Relaxed surfaces of TaNb2Au (Cmmm)

Miller indices refer to the conventional cell with roughly a = 3.5 Å, b = 4.5 Å, c = 9.3 Å. A slab's termination, or an adsorbate's site, needn't be the most stable one. Unless it was free, the lattice is the bulk crystal's, which may come from another functional.

A (010) slab (4 Au, 8 Nb and 4 Ta atoms), relaxed in RPBE:
16
Lattice="3.5033 0 0 0 9.3571 0 0 0 21.5975" pbc="T T F"
Au 1.752 4.679 7.364
Ta 1.752 0 7.462
Nb 0 2.238 7.546
Nb 0 7.12 7.546
Nb 1.752 2.338 9.636
Nb 1.752 7.019 9.636
Ta 0 0 9.665
Au 0 4.679 9.671
Ta 1.752 0 11.932
Au 1.752 4.679 11.927
Nb 0 2.338 11.961
Nb 0 7.019 11.961
Ta 0 0 14.135
Nb 1.752 2.238 14.051
Nb 1.752 7.12 14.051
Au 0 4.679 14.233

A (010) slab with CO added as an adsorbate (8 Au, 1 C, 16 Nb, 1 O and 8 Ta atoms), relaxed in RPBE with the first 16 atoms held:
34
Lattice="7.0065 0 0 0 9.3571 0 0 0 21.5975" pbc="T T F"
Au 1.752 4.679 6.114
Au 5.255 4.679 6.114
Ta 1.752 0 6.212
Ta 5.255 0 6.212
Nb 0 2.238 6.296
Nb 3.503 2.238 6.296
Nb 0 7.12 6.296
Nb 3.503 7.12 6.296
Ta 0 0 8.415
Ta 3.503 0 8.415
Nb 1.752 2.338 8.386
Nb 5.255 2.338 8.386
Au 0 4.679 8.421
Au 3.503 4.679 8.421
Nb 1.752 7.019 8.386
Nb 5.255 7.019 8.386
Ta 5.243 0.005 10.598
Au 1.754 4.693 10.593
Nb 0.022 2.332 10.749
Nb 3.493 2.34 10.719
Au 5.256 4.671 10.708
Nb 6.998 7.015 10.693
Nb 3.494 7.02 10.778
Ta 1.77 9.333 10.757
Nb 5.224 2.431 12.786
Nb 5.339 6.945 12.778
Ta 3.804 0.007 12.937
Ta 6.721 0.007 12.858
Nb 1.787 2.159 12.891
Au 0.207 4.647 12.982
Au 3.336 4.706 12.973
Nb 1.652 7.162 12.964
C 1.668 0.023 13.627
O 2.501 8.558 14.402

A (010) slab with CO added as an adsorbate (8 Au, 1 C, 16 Nb, 1 O and 8 Ta atoms), relaxed in RPBE with the first 16 atoms held:
34
Lattice="7.0065 0 0 0 9.3571 0 0 0 21.5975" pbc="T T F"
Au 1.752 4.679 6.114
Au 5.255 4.679 6.114
Ta 1.752 0 6.212
Ta 5.255 0 6.212
Nb 0 2.238 6.296
Nb 3.503 2.238 6.296
Nb 0 7.12 6.296
Nb 3.503 7.12 6.296
Ta 0 0 8.415
Ta 3.503 0 8.415
Nb 1.752 2.338 8.386
Nb 5.255 2.338 8.386
Au 0 4.679 8.421
Au 3.503 4.679 8.421
Nb 1.752 7.019 8.386
Nb 5.255 7.019 8.386
Au 5.255 4.687 10.643
Ta 1.752 0.022 10.687
Ta 5.255 0.008 10.665
Nb 3.51 2.344 10.705
Nb 7 2.344 10.705
Au 1.752 4.67 10.686
Nb 0.004 7.026 10.712
Nb 3.499 7.026 10.712
Nb 5.255 2.305 12.765
Nb 1.752 7.087 12.828
Nb 5.255 7.063 12.767
Ta 3.551 0.042 12.9
Ta 6.959 0.042 12.9
Nb 1.752 2.398 12.955
Au 3.526 4.715 12.98
Au 6.984 4.715 12.98
C 1.752 0.762 14.099
O 1.752 8.798 14.36
